Relaxed structures from a DFT study of interstitial H in amorphous Ga-Zn oxide (Ga:Zn = 1:1)

They can include metastable forms and reference structures, such as a clean host or a free molecule. Learned potentials proposed many of the starting structures, and made any amorphous part.

A periodic cell (Ga36HO90Zn36, charge -1), relaxed in HSE06:
163
Lattice="12.7133 0 0 0 12.7133 0 0 0 12.7133" pbc="T T T"
Ga 1.413 5.357 0.045
Zn 3.68 8.998 0.1
Zn 2.631 12.253 0.181
O 2.955 1.533 0.328
O 9.718 3.631 0.254
Ga 6.91 9.373 0.313
Ga 4.52 6.064 0.457
O 5.231 9.937 0.637
O 8.059 10.769 0.612
O 12.51 9.182 0.726
Zn 4.93 1.778 0.867
Ga 1.433 2.407 0.942
O 3.018 5.097 0.947
O 0.384 6.597 0.878
O 5.813 12.642 1.02
O 7.097 2.515 1.064
Ga 7.706 12.525 1.147
Zn 12.362 12.363 1.243
O 7.521 7.97 1.328
Ga 6.426 4.134 1.498
O 10.742 11.353 1.466
O 0.123 1.379 1.67
Zn 9.347 8.224 1.732
Zn 9.579 4.83 1.755
O 2.997 8.229 1.759
Zn 1.165 8.059 1.86
Ga 4.972 11.204 1.966
O 3.148 11.431 1.95
O 10.339 6.589 2.099
O 4.838 3.35 2.157
O 5.154 6.394 2.207
Ga 11.74 9.858 2.346
O 1.838 3.118 2.607
O 7.628 4.913 2.657
Ga 3.172 4.329 2.776
Zn 6.989 6.801 2.756
O 0.217 11.161 2.753
O 8.239 0.013 2.858
Ga 3.82 7.331 3.103
O 10.023 9.467 3.105
Zn 9.791 11.658 3.226
O 12.576 8.326 3.331
O 6.086 10.717 3.315
O 9.928 3.853 3.398
Ga 1.891 11.289 3.365
Zn 0.82 1.615 3.521
Ga 11.502 6.801 3.496
O 5.008 0.694 3.736
O 2.762 5.94 3.651
Ga 5.173 2.484 3.812
O 12.517 5.303 3.79
Zn 6.712 12.429 4.034
O 1.858 0.178 4.23
Ga 8.263 3.766 4.231
Ga 11.447 3.955 4.361
O 4.554 8.382 4.377
Zn 6.33 9.204 4.431
O 2.019 9.74 4.395
O 6.8 2.686 4.514
O 3.894 3.593 4.472
O 7.59 7.617 4.497
O 12.171 2.314 4.752
Zn 9.476 8.562 4.783
Zn 1.394 5.567 4.935
O 10.559 12.145 4.904
Zn 3.587 0.273 4.993
O 10.808 7.22 5.157
Zn 0.451 8.838 5.214
Zn 10.624 1.207 5.433
Ga 3.527 9.563 5.367
O 9.074 2.431 5.523
O 8.277 4.89 5.714
O 4 11.256 5.743
Ga 7.49 6.502 6.018
O 7.041 12.373 6.004
Zn 7.392 1.596 6.112
Ga 3.208 3.339 6.144
O 1.573 4.086 6.147
O 11.219 4.474 6.208
O 0.937 7.053 6.199
O 9.465 9.764 6.25
Zn 11.091 10.955 6.302
O 6.297 9.583 6.369
O 3.569 1.535 6.504
Zn 0.017 2.949 6.627
Zn 11.65 6.358 6.659
O 12.649 9.92 6.701
Ga 9.632 3.677 6.806
O 5.707 6.57 6.811
Zn 8.04 10.916 6.791
O 3.516 8.523 6.949
Zn 5.486 11.426 6.876
O 10.806 2.113 7.325
Ga 5.374 8.347 7.35
O 4.484 3.846 7.387
O 8.355 7.036 7.515
Ga 2.192 7.34 7.522
Zn 2.328 0.754 7.832
O 0.814 1.843 7.93
O 6.827 1.996 7.916
Zn 9.126 8.704 7.932
Zn 4.948 2.049 8.028
Ga 4.845 5.453 8.086
O 10.856 11.92 8.105
Zn 1.016 10.356 8.207
O 8.876 3.998 8.445
O 3.077 6.016 8.496
O 2.297 11.669 8.528
O 11.675 6.412 8.638
O 8.158 10.277 8.639
Ga 10.823 0.941 8.696
O 1.304 8.332 8.817
O 5.269 11.174 8.757
Zn 7.865 5.704 8.866
O 5.679 8.564 9.114
O 10.705 9.009 9.05
O 3.901 1.033 9.245
Ga 7.998 2.523 9.185
Ga 12.228 8.04 9.281
O 9.096 1.057 9.535
O 6.001 5.537 9.541
Ga 10.918 10.756 9.506
Ga 0.654 2.602 9.624
Ga 6.641 10.154 9.647
Ga 3.787 11.867 9.557
H 10.574 3.284 9.77
Ga 2.223 4.603 9.756
Ga 10.696 5.662 10.046
O 11.929 1.336 10.083
O 11.232 3.881 10.125
O 0.003 10.793 10.063
O 9.036 6.372 10.216
O 3.741 3.723 10.444
Zn 5.729 7.305 10.554
O 1.688 1.471 10.711
Zn 2.055 7.728 10.708
Zn 0.456 12.672 10.702
O 7.552 3.146 10.833
O 6.98 11.671 10.768
Ga 8.602 12.488 10.794
Ga 3.462 1.907 10.943
Zn 5.669 3.856 11.019
O 1.831 5.898 11.043
O 10.009 11.338 10.968
O 12.597 8.249 11.07
O 7.118 8.783 11.246
Zn 8.813 7.852 11.301
O 3.822 11.9 11.373
O 5.202 1.828 11.624
O 2.293 9.374 11.583
Zn 5.599 12.597 11.685
O 11.291 5.897 11.758
Ga 0.572 9.966 11.792
O 4.375 7.333 11.895
Zn 11.439 3.946 12.212
O 8.532 0.711 12.415
Ga 8.319 2.575 12.433
O 0.773 11.745 12.43
O 0.598 3.706 12.62
Ga 11.759 7.483 12.585
O 10.079 8.487 12.573
O 5.906 4.958 12.657
Zn 9.891 10.491 12.701
